Relaxed crystal structures

HgCl (I4/mmm), relaxed in r2SCAN+D4:
{"group": "I4/mmm", "cell": {"a": 4.465, "c": 11.014}, "sites": [["Hg", "4e", 0, 0, 0.1162], ["Cl", "4e", 0, 0, 0.3383]]}

HgH2 (Cmc21), relaxed in r2SCAN+D4:
{"group": "Cmc2_1", "cell": {"a": 3.451, "b": 6.273, "c": 9.005}, "sites": [["Hg", "4a", 0, 0.3386, 0], ["H", "4a", 0, 0.1762, 0.1439], ["H", "4a", 0, 0.4992, 0.3559]]}

HgHCl (P4/nmm), relaxed in r2SCAN+D4:
{"group": "P4/nmm", "origin": 2, "cell": {"a": 4.543, "c": 6.842}, "sites": [["Hg", "2c", 0.25, 0.25, 0.2132], ["H", "2c", 0.25, 0.25, 0.4465], ["Cl", "2c", 0.25, 0.25, 0.8635]]}

HgHI (P4/nmm), relaxed in r2SCAN+D4:
{"group": "P4/nmm", "origin": 2, "cell": {"a": 5.089, "c": 7.346}, "sites": [["Hg", "2c", 0.25, 0.25, 0.1968], ["H", "2c", 0.25, 0.25, 0.4168], ["I", "2c", 0.25, 0.25, 0.8316]]}
